Relaxed point defects in Ga3STe2 (C2/m)

Each is one defect in a periodic cell, named by the atoms that it adds and removes. Nearby atoms may have rearranged, and its site needn't be the most stable one. Unless it was free, the lattice is the bulk crystal's, which may come from another functional.

One interstitial S atom (Ga24S9Te16, charge -3, atomic moments summing to 0.6 μB), loosely relaxed in r2SCAN+rVV10:
49
Lattice="-8.5064 5.9147 0.3773 -2.9525 3.9432 10.0633 8.5064 9.8579 -0.3773" pbc="T T T"
Te 2.574 9.843 0.196
Te 2.335 13.819 0.283
Te 2.642 5.962 0.362
Ga 0.873 3.978 0.657
Te -5.933 7.877 0.661
Ga 0.845 7.905 0.701
Ga 0.808 11.709 0.946
Ga -7.787 6.026 1.258
Te 5.365 11.874 2.628
Ga 3.562 9.927 2.742
Ga 3.509 13.723 2.669
S 0.065 4.026 2.864
S 0.018 7.784 2.864
S 0.173 15.902 3.068
Ga -5.153 7.974 3.228
S 0.295 11.524 3.19
Ga -5.089 11.92 3.3
Te -3.458 5.956 3.547
Te -3.376 9.903 3.578
Te -3.283 13.806 3.733
Ga 1.144 5.948 3.77
Ga 1.474 9.528 4.049
Ga -7.395 7.988 4.162
Ga 1.841 12.956 4.222
S 3.124 11.443 5.524
Ga 5.666 11.739 5.645
Ga -4.186 5.991 6.09
Ga -4.222 9.927 6.08
Te 0.351 13.868 6.223
Te 0.387 6.029 6.293
Ga -4.148 13.871 6.26
Ga 1.997 8.163 6.546
Te -8.106 8.014 6.719
Te -0.046 9.86 6.756
Ga -6.44 5.955 6.917
S -3.193 7.988 6.962
S -3.186 11.813 7.033
Ga -6.413 9.978 7.08
S -2.976 4.371 7.169
Ga 1.641 11.77 7.195
S -2.834 15.273 7.468
Ga 4.574 14.016 8.863
Ga -3.96 7.923 9.18
Ga -3.981 11.881 9.249
Te 2.99 11.889 9.411
Ga -3.952 15.622 9.429
Te -5.804 6.014 9.482
Te -5.699 9.884 9.65
Te -5.791 13.774 9.691

Ga in place of one Te atom (Ga25S8Te15, charge +1), relaxed in r2SCAN+rVV10:
48
Lattice="-8.5064 5.9147 0.3773 -2.9525 3.9432 10.0633 8.5064 9.8579 -0.3773" pbc="T T T"
Ga 3.789 5.834 -0.141
Te 2.692 13.769 0.341
Te 2.588 9.552 0.381
Te -5.949 8.169 0.741
Ga 0.96 11.733 0.798
Ga 0.821 4.335 0.914
Ga 0.943 7.41 1.011
Ga -7.547 5.949 1.136
Ga 3.076 5.952 2.8
Ga 3.363 9.804 2.92
Ga 3.422 13.791 2.898
S 0.115 15.765 2.944
S 0.12 11.818 2.994
S -0.052 3.978 3.053
S -0.08 7.913 3.081
Te 5.102 11.772 3.22
Ga -5.177 7.922 3.273
Te -3.423 5.962 3.599
Te -3.548 9.947 3.575
Te -3.496 13.704 3.616
Ga 1.128 9.834 3.902
Ga 1.2 13.811 3.871
Ga 0.968 5.96 4.029
Ga -7.398 7.918 4.252
Ga 4.376 11.792 5.753
Ga -4.167 5.961 6.132
Ga -4.217 9.929 6.153
Ga -4.157 13.708 6.188
Te 0.456 13.828 6.424
Te 0.46 9.873 6.538
Te 0.298 5.961 6.571
Ga 2.148 7.836 6.841
Te -8.128 7.907 6.797
Ga 2.187 11.863 6.793
S -3.068 3.969 6.972
S -3.099 7.976 7.018
S -3.063 15.715 7
Ga -6.443 9.91 7.15
S -3.015 11.786 7.089
Ga -6.357 5.974 7.173
Ga 4.743 13.89 8.816
Ga -3.872 8.016 9.227
Ga -3.761 15.759 9.231
Ga -3.759 11.659 9.317
Te 3.032 11.846 9.35
Te -5.51 5.957 9.724
Te -5.698 9.879 9.705
Te -5.429 13.756 9.77

Ga in place of one Te atom (Ga25S8Te15, charge +3), relaxed in r2SCAN+rVV10:
48
Lattice="-8.5064 5.9147 0.3773 -2.9525 3.9432 10.0633 8.5064 9.8579 -0.3773" pbc="T T T"
Te 2.674 13.831 0.335
Te 2.769 5.875 0.385
Te 2.736 9.873 0.369
Te -5.804 7.856 0.734
Ga 1.048 7.861 0.845
Ga 0.908 11.748 0.821
Ga 0.988 4.003 0.871
Ga -7.623 5.931 1.13
Ga -4.003 5.881 1.982
Ga 3.505 9.852 2.912
S 0.19 3.958 3.036
S 0.233 7.856 3.036
S 0.168 11.814 3.034
Ga 3.29 13.692 2.982
S 0.031 15.792 2.962
Ga -4.977 11.772 3.323
Te 5.201 11.941 3.276
Ga -5.172 7.922 3.393
Te -3.277 9.685 3.729
Te -3.262 13.774 3.673
Ga 1.291 9.84 3.941
Ga 1.036 13.862 3.924
Ga 1.316 5.938 3.965
Ga -7.445 7.839 4.305
Ga 4.358 11.847 5.801
Ga -4.084 13.801 6.189
Ga -4.09 9.83 6.266
Te 0.456 9.851 6.439
Te 0.338 13.793 6.45
Te 0.48 5.957 6.478
Ga -4.295 5.94 6.554
Ga 2.222 7.917 6.836
Te -8.184 7.965 6.836
Ga 2.135 11.841 6.787
S -3.053 4.007 7.041
S -3.006 7.833 7.119
S -3.016 11.798 7.082
S -3.032 15.828 7.056
Ga -6.366 9.872 7.169
Ga -6.606 5.951 7.305
Ga 4.628 13.792 8.868
Ga -3.768 7.79 9.341
Te 2.915 11.848 9.336
Ga -3.701 11.937 9.32
Ga -3.827 15.837 9.252
Te -5.611 5.928 9.772
Te -5.447 9.875 9.757
Te -5.503 13.823 9.768

Ga in place of one Te atom (Ga25S8Te15, charge -1), relaxed in r2SCAN+rVV10:
48
Lattice="-8.5064 5.9147 0.3773 -2.9525 3.9432 10.0633 8.5064 9.8579 -0.3773" pbc="T T T"
Te 2.638 9.837 0.346
Te 2.581 13.738 0.26
Te 2.619 5.909 0.365
Te -5.942 7.936 0.67
Ga 0.839 3.978 0.814
Ga 0.892 7.883 0.8
Ga 0.865 11.784 0.761
Ga -7.582 5.904 1.196
Ga 3.569 13.76 2.726
Ga 3.413 9.845 2.906
S 0.048 3.987 3.004
S 0.102 7.879 3.016
S 0.097 11.803 2.969
S 0.219 15.769 3.028
Ga -4.996 7.877 3.158
Te 5.189 11.75 3.266
Ga -5.099 11.808 3.298
Ga -3.866 5.893 3.749
Te -3.344 9.875 3.668
Te -3.393 13.777 3.663
Ga 1.349 13.759 3.814
Ga 1.176 5.901 3.879
Ga 1.183 9.877 3.872
Ga -7.203 7.963 4.22
Ga 4.41 11.84 5.802
Ga -3.866 5.897 6.126
Ga -4.135 9.84 6.197
Ga -4.163 13.789 6.192
Te 0.406 5.928 6.408
Te 0.424 9.908 6.409
Te 0.52 13.842 6.355
Te -8.003 7.87 6.76
Ga 2.112 7.904 6.776
Ga 2.183 11.86 6.772
Ga -6.179 5.927 7.064
S -3.093 11.842 7.105
S -3.081 15.748 7.073
S -2.988 3.882 7.153
S -3.032 7.947 7.161
Ga -6.363 9.87 7.179
Ga 4.654 13.794 8.952
Ga -3.922 7.93 9.327
Ga -3.905 11.844 9.313
Te 2.892 11.829 9.341
Ga -3.908 15.751 9.27
Te -5.599 5.917 9.695
Te -5.662 13.809 9.713
Te -5.665 9.891 9.761

Ga in place of one Te atom (Ga25S8Te15, charge -3), loosely relaxed in r2SCAN+rVV10:
48
Lattice="-8.5064 5.9147 0.3773 -2.9525 3.9432 10.0633 8.5064 9.8579 -0.3773" pbc="T T T"
Te 2.557 5.914 0.388
Te 2.609 9.835 0.372
Te 2.626 13.765 0.382
Ga 0.797 3.942 0.827
Te -5.959 7.913 0.753
Ga 0.839 7.9 0.808
Ga 0.898 11.835 0.808
Ga -7.605 5.877 1.211
Ga 3.391 9.872 2.941
S 0.049 3.968 3.046
S 0.058 7.926 3.024
S 0.116 11.802 2.998
S 0.194 15.742 3.039
Ga -4.788 4.265 3.318
Ga -2.832 5.871 3.308
Ga -4.811 7.482 3.302
Ga -5.181 11.786 3.33
Te 5.147 11.752 3.309
Te -3.432 9.88 3.684
Te -3.458 13.761 3.687
Ga 1.412 13.794 3.848
Ga 1.087 5.92 3.9
Ga 1.162 9.886 3.886
Ga -7.109 7.911 4.218
Ga -3.96 5.843 5.641
Ga 4.369 11.804 5.813
Ga -4.195 9.877 6.194
Ga -4.22 13.801 6.219
Te 0.322 5.947 6.437
Te 0.369 9.906 6.422
Te 0.49 13.844 6.399
Te -8.025 7.858 6.775
Ga 2.05 7.901 6.792
Ga 2.138 11.856 6.774
Ga -6.112 5.929 6.988
S -3.071 3.824 7.09
S -3.127 8.028 7.106
Ga -6.426 9.883 7.148
S -3.146 11.883 7.129
S -3.116 15.715 7.11
Ga 4.674 13.788 8.903
Ga -3.931 7.948 9.272
Ga -3.965 11.839 9.327
Ga -3.896 15.76 9.322
Te 2.886 11.835 9.353
Te -5.577 5.908 9.661
Te -5.721 9.891 9.729
Te -5.691 13.827 9.736

Ga in place of one Te atom (Ga25S8Te15, charge +2, atomic moments summing to 0.6 μB), relaxed in r2SCAN+rVV10:
48
Lattice="-8.5064 5.9147 0.3773 -2.9525 3.9432 10.0633 8.5064 9.8579 -0.3773" pbc="T T T"
Te 2.589 13.779 0.232
Te 2.737 5.858 0.407
Te 2.721 9.832 0.364
Ga 0.903 11.727 0.799
Ga 1.022 3.915 0.9
Ga 1.015 7.842 0.872
Te -5.68 7.787 1.025
Ga -7.61 5.951 1.094
Ga -3.877 5.74 2.075
Ga 3.339 13.655 2.843
Ga 3.482 9.813 2.908
S 0.045 15.782 2.934
S 0.142 3.967 3.04
S 0.17 11.819 3.019
S 0.204 7.86 3.065
Te 5.201 11.863 3.231
Ga -5.021 11.722 3.352
Te -3.306 13.733 3.68
Ga -5.006 7.628 3.829
Te -3.312 9.7 3.793
Ga 1.272 9.858 3.945
Ga 1.112 13.871 3.866
Ga 1.271 5.925 3.986
Ga -7.43 7.871 4.304
Ga 4.353 11.881 5.753
Ga -4.363 6.145 6.133
Ga -4.116 13.827 6.197
Ga -4.081 9.892 6.316
Te 0.397 13.832 6.397
Te 0.457 5.959 6.523
Te 0.449 9.888 6.451
Ga 2.189 7.929 6.847
Te -8.206 7.975 6.849
Ga 2.151 11.866 6.774
S -3.178 4.135 6.869
S -3.047 15.839 7.046
S -3.031 7.89 7.118
S -3.03 11.865 7.142
Ga -6.377 9.869 7.19
Ga -6.529 5.999 7.279
Ga 4.67 13.902 8.748
Ga -3.836 15.829 9.245
Ga -3.736 7.748 9.335
Te 2.985 11.908 9.309
Ga -3.748 11.954 9.37
Te -5.619 5.942 9.762
Te -5.423 9.845 9.789
Te -5.55 13.844 9.782

Ga in place of one Te atom (Ga25S8Te15, charge -2, atomic moments summing to 0.6 μB), loosely relaxed in r2SCAN+rVV10:
48
Lattice="-8.5064 5.9147 0.3773 -2.9525 3.9432 10.0633 8.5064 9.8579 -0.3773" pbc="T T T"
Te 2.62 9.828 0.349
Te 2.601 13.779 0.284
Te 2.598 5.894 0.381
Ga 0.854 3.914 0.842
Te -5.911 7.88 0.809
Ga 0.87 7.869 0.807
Ga 0.907 11.824 0.777
Ga -7.626 5.901 1.155
Ga 3.426 9.852 2.903
S 0.114 7.892 3.032
S 0.151 11.813 2.985
S 0.087 15.723 2.976
S 0.084 3.959 3.058
Ga -4.924 4.259 3.165
Ga -5.12 11.741 3.312
Te 5.123 11.815 3.256
Ga -4.983 7.41 3.434
Ga -2.923 5.759 3.572
Te -3.427 9.756 3.683
Te -3.408 13.741 3.671
Ga 1.332 13.834 3.809
Ga 1.164 5.904 3.924
Ga 1.203 9.882 3.878
Ga -7.259 7.87 4.243
Ga 4.38 11.842 5.772
Ga -4.021 6.058 5.858
Ga -4.179 9.874 6.2
Ga -4.172 13.804 6.201
Te 0.492 13.853 6.35
Te 0.409 9.905 6.406
Te 0.368 5.954 6.45
Ga 2.159 11.864 6.749
Te -8.091 7.87 6.791
Ga 2.104 7.911 6.792
S -3.086 3.89 7.05
Ga -6.211 5.964 7.059
S -3.112 11.868 7.108
S -3.091 15.751 7.079
S -3.078 8.037 7.152
Ga -6.422 9.871 7.153
Ga 4.651 13.806 8.861
Ga -3.915 7.936 9.327
Ga -3.926 11.842 9.314
Te 2.884 11.852 9.324
Ga -3.889 15.796 9.289
Te -5.597 5.919 9.68
Te -5.683 9.893 9.729
Te -5.644 13.835 9.732

Ga in place of one S atom (Ga25S7Te16, charge +1), relaxed in r2SCAN+rVV10:
48
Lattice="-8.5064 5.9147 0.3773 -2.9525 3.9432 10.0633 8.5064 9.8579 -0.3773" pbc="T T T"
Te 2.785 13.667 0.243
Te 2.719 9.749 0.254
Te 2.611 5.768 0.355
Ga 0.975 11.712 0.622
Ga 0.954 7.819 0.753
Ga 0.78 3.903 0.903
Te -6.067 7.76 0.95
Ga -7.592 5.568 1.051
Ga 3.511 9.822 2.818
S 0.139 11.677 2.83
Ga 3.553 13.697 2.808
S 0.146 7.905 2.963
S 0.007 4.138 3.125
Ga 0.227 15.899 3.14
Te 5.296 11.764 3.221
Ga -5.108 11.776 3.277
Ga -5.294 7.841 3.514
Ga 1.265 13.559 3.592
Te -3.318 13.722 3.593
Te -3.457 5.923 3.716
Te -3.462 9.768 3.718
Ga 1.28 9.811 3.802
Ga 1.212 6.031 3.955
Ga -7.572 8.175 4.491
Ga 4.409 11.866 5.724
Ga -4.14 13.795 6.125
Te 0.358 13.931 6.151
Ga -4.178 5.962 6.265
Ga -4.195 9.883 6.253
Te 0.433 9.936 6.305
Te 0.408 6.047 6.476
Ga 2.123 11.928 6.572
Ga 2.166 7.978 6.788
Te -8.149 8.046 7.034
S -3.071 15.811 6.976
S -3.083 3.985 7.118
S -3.065 11.852 7.057
Ga -6.436 6.012 7.161
S -3.116 7.923 7.166
Ga -6.39 9.985 7.286
Ga 4.518 13.744 8.896
Te 2.802 11.803 9.178
Ga -3.861 15.81 9.181
Ga -3.834 11.872 9.275
Ga -3.956 7.913 9.36
Te -5.647 5.885 9.74
Te -5.571 13.84 9.715
Te -5.603 9.947 9.825

Ga in place of one S atom (Ga25S7Te16, charge +3), relaxed in r2SCAN+rVV10:
48
Lattice="-8.5064 5.9147 0.3773 -2.9525 3.9432 10.0633 8.5064 9.8579 -0.3773" pbc="T T T"
Te 2.663 5.922 0.295
Te 2.64 9.866 0.305
Te 2.709 13.778 0.341
Te -5.879 7.923 0.745
Ga 0.909 7.883 0.72
Ga 0.881 4.006 0.775
Ga -7.515 5.894 0.798
Ga 0.919 11.833 0.782
Ga 3.44 9.9 2.838
S 0.072 7.918 2.933
S 0.16 4.094 3.027
S 0.271 11.831 3.066
Ga -4.862 3.969 3.179
Ga -5.031 7.872 3.249
Ga -5.098 11.78 3.212
Te 5.271 11.778 3.243
Ga -0.574 14.584 3.292
Te -3.334 9.868 3.611
Te -3.295 5.957 3.688
Te -3.38 13.803 3.662
Ga 1.211 6.084 3.888
Ga 1.232 9.719 3.895
Ga 1.817 13.167 4.272
Ga -7.033 8.463 4.521
Ga 4.363 11.861 5.743
Ga -4.177 9.867 6.129
Ga -4.206 5.97 6.195
Ga -4.197 13.813 6.216
Te 0.275 13.898 6.34
Te 0.372 5.991 6.391
Te 0.333 9.861 6.375
Ga 2.022 11.814 6.718
Te -8.214 7.943 6.781
Ga 2.09 7.929 6.843
S -3.113 11.837 7.024
S -3.161 3.965 7.094
Ga -6.456 5.994 7.135
S -3.121 7.918 7.071
Ga -6.427 9.934 7.137
S -3.141 15.835 7.085
Ga 4.438 13.84 8.881
Ga -3.883 11.853 9.242
Te 2.788 11.85 9.249
Ga -3.915 7.941 9.277
Ga -3.912 15.815 9.307
Te -5.683 5.984 9.717
Te -5.653 9.908 9.669
Te -5.609 13.831 9.746

Ga in place of one S atom (Ga25S7Te16, charge -1), relaxed in r2SCAN+rVV10:
48
Lattice="-8.5064 5.9147 0.3773 -2.9525 3.9432 10.0633 8.5064 9.8579 -0.3773" pbc="T T T"
Te 2.695 5.9 0.354
Te 2.746 9.811 0.371
Te 2.731 13.737 0.372
Te -5.85 7.933 0.675
Ga 0.91 3.962 0.764
Ga 0.979 7.881 0.792
Ga 1.003 11.783 0.774
Ga -7.53 5.888 1.038
Ga 3.504 9.821 2.918
Ga 0.181 15.763 2.941
S 0.049 4.149 2.977
S 0.16 7.911 2.997
S 0.105 11.662 2.967
Ga 3.267 13.716 3.011
Te 5.187 11.813 3.233
Ga -5.417 7.845 3.328
Ga -5.062 11.796 3.291
Te -3.567 5.925 3.594
Te -3.484 9.745 3.68
Te -3.288 13.735 3.658
Ga 1.229 5.99 3.902
Ga 1.271 9.831 3.89
Ga 0.949 13.689 3.91
Ga -7.762 8.018 4.296
Ga 4.369 11.81 5.724
Ga -4.249 5.955 6.11
Ga -4.183 9.834 6.208
Ga -4.074 13.787 6.19
Te 0.455 5.981 6.43
Te 0.488 9.869 6.417
Te 0.449 13.749 6.532
S -3.099 3.991 6.84
Ga 2.211 7.909 6.801
Ga 2.208 11.838 6.828
Te -8.143 7.993 6.941
S -3.002 15.77 7.034
S -3.101 7.884 7.063
S -3.049 11.795 7.08
Ga -6.435 5.961 7.16
Ga -6.374 9.893 7.243
Ga 4.806 13.811 8.714
Ga -3.876 7.897 9.279
Ga -3.814 11.827 9.307
Te 3.066 11.835 9.339
Ga -3.755 15.758 9.258
Te -5.521 5.871 9.677
Te -5.524 13.824 9.727
Te -5.574 9.895 9.79

Ga in place of one S atom (Ga25S7Te16, charge -3), loosely relaxed in r2SCAN+rVV10:
48
Lattice="-8.5064 5.9147 0.3773 -2.9525 3.9432 10.0633 8.5064 9.8579 -0.3773" pbc="T T T"
Te 2.742 9.825 0.338
Te 2.681 5.884 0.366
Te 2.662 13.795 0.463
Ga 0.9 3.942 0.804
Te -5.907 7.883 0.758
Ga 0.99 7.887 0.779
Ga 0.985 11.806 0.759
Ga -7.685 5.88 1.41
Ga 3.547 9.837 2.878
S 0.108 11.688 2.928
S 0.031 4.073 2.983
S 0.204 7.915 2.987
Ga -0.766 15.816 3.028
Te 5.312 11.76 3.122
Ga 3.187 13.644 3.175
Ga -5.089 11.785 3.326
Ga -5.376 7.881 3.418
Te -3.581 5.904 3.595
Te -3.3 13.7 3.617
Te -3.416 9.781 3.669
Ga 1.299 9.901 3.838
Ga 0.792 14.049 3.797
Ga 1.184 5.907 3.876
Ga -7.733 7.744 4.21
Ga 4.365 11.919 5.589
Ga -4.223 5.935 6.105
Ga -4.071 13.779 6.146
Ga -4.16 9.837 6.181
Te 0.449 5.972 6.429
Te 0.546 9.9 6.381
Te 0.449 13.789 6.548
S -3.029 3.998 6.817
Ga 2.216 7.898 6.752
Ga 2.244 11.917 6.789
Te -8.096 7.96 6.96
S -3.056 15.779 6.973
S -3.087 7.898 7.063
S -3.037 11.802 7.077
Ga -6.394 5.944 7.191
Ga -6.366 9.869 7.197
Ga 4.934 13.798 8.765
Ga -3.755 15.767 9.209
Ga -3.855 7.892 9.285
Ga -3.813 11.833 9.296
Te 3.072 11.841 9.318
Te -5.486 5.871 9.694
Te -5.539 13.824 9.685
Te -5.567 9.895 9.753

Ga in place of one S atom (Ga25S7Te16, charge +2, atomic moments summing to 0.5 μB), relaxed in r2SCAN+rVV10:
48
Lattice="-8.5064 5.9147 0.3773 -2.9525 3.9432 10.0633 8.5064 9.8579 -0.3773" pbc="T T T"
Te 2.684 5.854 0.275
Te 2.668 9.85 0.27
Te 2.561 13.838 0.344
Ga 0.955 7.845 0.674
Ga 0.91 11.793 0.741
Ga 0.881 3.969 0.798
Te -6.032 7.795 0.788
Ga -7.782 5.838 1.426
Ga 3.487 9.828 2.82
Ga 3.561 13.793 2.762
S 0.128 7.894 2.893
S 0.189 11.715 2.99
S 0.177 4.076 3.052
Ga -5.015 7.866 3.202
Ga -5.04 11.792 3.193
Te 5.249 11.788 3.25
Te -3.303 9.837 3.587
Te -3.272 13.786 3.591
Ga -0.695 15.645 3.648
Te -3.344 5.903 3.7
Ga 1.267 9.741 3.833
Ga 1.26 6.072 3.87
Ga 1.558 13.276 4.033
Ga -6.989 8.437 4.515
Ga 4.403 11.868 5.786
Ga -4.159 9.829 6.098
Ga -4.142 13.803 6.125
Ga -4.178 5.92 6.239
Te 0.405 9.857 6.335
Te 0.3 13.864 6.29
Te 0.403 5.991 6.373
Ga 2.091 11.831 6.669
Te -8.209 7.903 6.775
Ga 2.155 7.921 6.779
S -3.102 11.801 6.981
S -3.118 7.897 7.084
Ga -6.418 9.919 7.099
S -3.096 15.806 7.057
S -3.1 3.969 7.178
Ga -6.436 5.949 7.15
Ga 4.504 13.812 8.989
Ga -3.857 11.82 9.203
Te 2.791 11.834 9.235
Ga -3.922 7.928 9.298
Ga -3.911 15.795 9.267
Te -5.663 9.899 9.638
Te -5.693 5.97 9.726
Te -5.596 13.787 9.695

Ga in place of one S atom (Ga25S7Te16, charge -2, atomic moments summing to 0.6 μB), loosely relaxed in r2SCAN+rVV10:
48
Lattice="-8.5064 5.9147 0.3773 -2.9525 3.9432 10.0633 8.5064 9.8579 -0.3773" pbc="T T T"
Te 2.679 5.88 0.337
Te 2.75 9.827 0.329
Te 2.617 13.81 0.367
Te -5.923 7.876 0.732
Ga 0.979 11.79 0.735
Ga 0.891 3.952 0.78
Ga 0.988 7.886 0.758
Ga -7.651 5.899 1.522
Ga 3.528 9.857 2.884
S 0.088 11.669 2.908
S 0.035 4.091 2.969
S 0.201 7.906 2.972
Ga 3.202 13.678 3.043
Te 5.25 11.823 3.198
Ga -5.071 11.776 3.288
Ga -0.728 15.824 3.254
Ga -5.298 7.898 3.36
Te -3.566 5.891 3.629
Te -3.313 13.722 3.601
Te -3.378 9.783 3.659
Ga 0.827 13.911 3.722
Ga 1.285 9.876 3.835
Ga 1.212 5.928 3.87
Ga -7.64 7.861 4.136
Ga 4.431 11.886 5.717
Ga -4.067 13.776 6.137
Ga -4.182 5.902 6.17
Ga -4.153 9.837 6.17
Te 0.454 5.968 6.411
Te 0.539 9.894 6.374
Te 0.44 13.781 6.484
Ga 2.218 7.897 6.745
Ga 2.231 11.91 6.761
Te -8.089 7.944 6.873
S -3.009 3.99 7.014
S -3.023 15.769 6.996
S -3.085 7.885 7.064
S -3.029 11.799 7.056
Ga -6.397 5.929 7.154
Ga -6.365 9.866 7.173
Ga 4.798 13.822 8.943
Ga -3.779 15.764 9.217
Ga -3.881 7.9 9.278
Ga -3.815 11.826 9.273
Te 3.011 11.824 9.314
Te -5.57 5.909 9.7
Te -5.585 9.899 9.734
Te -5.544 13.814 9.677

Te in place of one Ga atom (Ga23S8Te17, charge +3), loosely relaxed in r2SCAN+rVV10:
48
Lattice="-8.5064 5.9147 0.3773 -2.9525 3.9432 10.0633 8.5064 9.8579 -0.3773" pbc="T T T"
Te 2.694 5.911 0.281
Te 2.673 9.837 0.331
Te 2.743 13.773 0.301
Ga 0.9 3.885 0.697
Te -5.801 7.871 0.713
Ga 0.882 7.918 0.712
Ga 0.95 11.843 0.738
Ga -7.521 5.864 1.116
Ga 3.517 13.69 2.844
Ga 3.463 9.919 2.857
S 0.522 3.958 3.038
S 0.53 7.809 3.044
S 0.176 11.912 2.976
S 0.178 15.717 2.973
Ga -5.048 7.903 3.243
Te 5.289 11.786 3.263
Te -5.333 11.848 3.399
Te -3.321 9.878 3.64
Te -3.344 13.807 3.634
Te -3.231 5.912 3.7
Ga 1.295 13.829 3.896
Ga -0.407 5.896 3.992
Ga 1.3 10.097 3.971
Ga -7.233 7.681 4.352
Ga 4.394 11.812 5.775
Ga -4.123 5.893 6.243
Ga -4.172 9.884 6.238
Ga -4.156 13.81 6.228
Te 0.407 9.925 6.427
Te 0.453 13.819 6.392
Te 0.203 5.947 6.567
Ga 2.056 7.884 6.689
Te -8.098 7.87 6.8
Ga 2.184 11.873 6.799
S -3.019 3.932 7.042
S -3.048 15.738 7.037
S -3.076 7.941 7.067
Ga -6.467 9.914 7.08
S -3.064 11.839 7.066
Ga -6.356 5.913 7.209
Ga 4.703 13.795 8.877
Ga -3.938 7.934 9.26
Ga -3.935 11.845 9.252
Te 2.956 11.844 9.333
Ga -3.851 15.767 9.253
Te -5.635 13.824 9.641
Te -5.558 5.902 9.733
Te -5.666 9.892 9.657

Te in place of one Ga atom (Ga23S8Te17, charge -1), loosely relaxed in r2SCAN+rVV10:
48
Lattice="-8.5064 5.9147 0.3773 -2.9525 3.9432 10.0633 8.5064 9.8579 -0.3773" pbc="T T T"
Te 2.785 9.909 0.265
Te 2.795 13.805 0.34
Te 2.51 5.913 0.46
Ga 0.947 8.062 0.563
Ga 1.015 11.878 0.732
Te -5.741 7.828 0.8
Ga 0.912 3.757 0.871
Ga -7.513 5.862 1.129
S -0.241 8.628 2.469
S -0.032 3.483 2.897
Ga 3.352 9.853 2.884
S 0.172 12.017 2.921
Ga 3.549 13.784 2.908
S 0.126 15.622 2.941
Ga 3.093 5.973 3.006
Te 5.179 11.729 3.274
Ga -5.114 7.742 3.379
Te -3.221 5.893 3.662
Te -3.642 9.903 3.686
Te -3.514 13.742 3.655
Ga 1.096 9.995 3.77
Ga 1.312 13.826 3.854
Te 0.769 6.681 4.129
Ga -7.381 7.723 4.22
Ga 4.38 11.762 5.788
Ga -4.081 5.87 6.157
Ga -4.211 9.809 6.22
Ga -4.246 13.79 6.184
Te 0.392 9.885 6.358
Te 0.502 13.787 6.378
Te -8.052 7.806 6.81
Ga 2.063 7.872 6.841
Ga 2.169 11.789 6.786
Te 0.431 5.786 6.905
S -3.036 3.876 7.047
S -3.013 7.875 7.016
S -3.122 11.811 6.957
S -3.064 15.71 7.051
Ga -6.29 5.887 7.169
Ga -6.357 9.764 7.304
Ga 4.7 13.758 8.888
Ga -3.719 7.821 9.25
Ga -3.855 11.861 9.159
Te 2.947 11.801 9.34
Ga -3.803 15.752 9.28
Te -5.51 5.897 9.705
Te -5.413 9.808 9.807
Te -5.542 13.829 9.775

Te in place of one Ga atom (Ga23S8Te17, charge -3), loosely relaxed in r2SCAN+rVV10:
48
Lattice="-8.5064 5.9147 0.3773 -2.9525 3.9432 10.0633 8.5064 9.8579 -0.3773" pbc="T T T"
Te 2.591 5.865 0.141
Te 2.773 9.889 0.344
Te 2.73 13.804 0.403
Ga 0.965 7.978 0.685
Ga 0.971 3.754 0.758
Ga 0.974 11.835 0.81
Te -5.664 7.809 0.892
Ga -7.517 5.917 1.228
S -0.202 8.462 2.558
S -0.196 3.378 2.663
Ga -4.74 11.731 2.87
Ga 3.413 9.752 2.959
S 0.213 11.913 3.028
Ga 3.496 13.755 2.967
S 0.194 15.664 3.049
Te 5.132 11.736 3.355
Ga -5.077 7.838 3.455
Te -3.304 5.853 3.729
Te -3.243 9.716 3.747
Te -3.268 13.783 3.7
Ga 1.126 9.805 3.78
Ga 1.286 13.792 3.943
Te 1.845 5.82 4.095
Ga -7.382 7.9 4.248
Ga -4.823 13.114 5.811
Ga 4.405 11.812 5.904
Ga -4.168 5.897 6.212
Ga -4.364 9.793 6.166
Te 0.426 9.899 6.357
Te 0.423 13.826 6.454
Te -8.132 7.916 6.807
Ga 2.158 11.851 6.798
S -3.233 11.733 6.934
S -3.102 7.861 7.002
Ga 2.014 7.889 7.039
S -3.082 3.979 7.134
Te 0.192 5.981 7.054
S -3.047 15.896 7.114
Ga -6.388 5.966 7.197
Ga -6.521 9.988 7.302
Ga 4.681 13.83 8.981
Ga -3.75 7.861 9.227
Ga -3.796 11.843 9.178
Ga -3.763 15.832 9.261
Te 2.947 11.842 9.387
Te -5.561 5.957 9.738
Te -5.419 9.837 9.827
Te -5.458 13.853 9.838

Te in place of one Ga atom (Ga23S8Te17, charge -5), relaxed in r2SCAN+rVV10:
48
Lattice="-8.5064 5.9147 0.3773 -2.9525 3.9432 10.0633 8.5064 9.8579 -0.3773" pbc="T T T"
Te 2.663 13.722 0.348
Te 2.718 9.729 0.413
Ga 0.904 7.832 0.639
Te -6.079 7.903 0.681
Ga 0.697 3.922 0.771
Ga 0.967 11.727 0.811
Ga -7.603 5.826 1.117
S 0.048 7.975 2.811
Ga 3.463 13.85 2.923
S 0.233 15.655 2.924
S -0.051 4.027 2.967
Ga 3.674 9.414 3.016
S 0.295 11.699 3.02
Ga -4.994 9.23 3.122
Te 5.042 11.822 3.312
Te -5.178 12.14 3.521
Ga 0.869 5.978 3.749
Te -3.624 6.109 3.664
Ga 1.376 9.718 3.798
Ga 1.242 13.74 3.849
Ga -7.036 7.949 4.093
Te -2.489 9.534 4.168
Te -2.541 14.298 4.161
Ga -4.218 13.146 5.765
Ga 4.394 11.861 5.877
Ga -4.312 5.947 6.147
Ga -4.065 9.677 6.152
Te 0.547 9.796 6.303
Te 0.485 5.986 6.367
Te 0.35 13.752 6.387
Ga 2.36 7.911 6.714
Te -8.191 7.932 6.795
Ga 2.156 11.841 6.794
Ga -6.372 9.816 6.994
S -3.199 4.052 7.1
Ga -6.524 5.944 7.142
S -3.097 11.617 7.144
S -3.213 7.716 7.257
S -3.011 16.06 7.278
Ga 4.558 13.789 8.949
Ga -3.972 11.864 9.296
Ga -4.122 7.816 9.383
Te 2.807 11.806 9.416
Te 2.695 15.681 9.363
Ga -3.859 15.844 9.354
Te -5.759 9.906 9.643
Te -5.678 13.855 9.711
Te -0.732 9.731 9.849
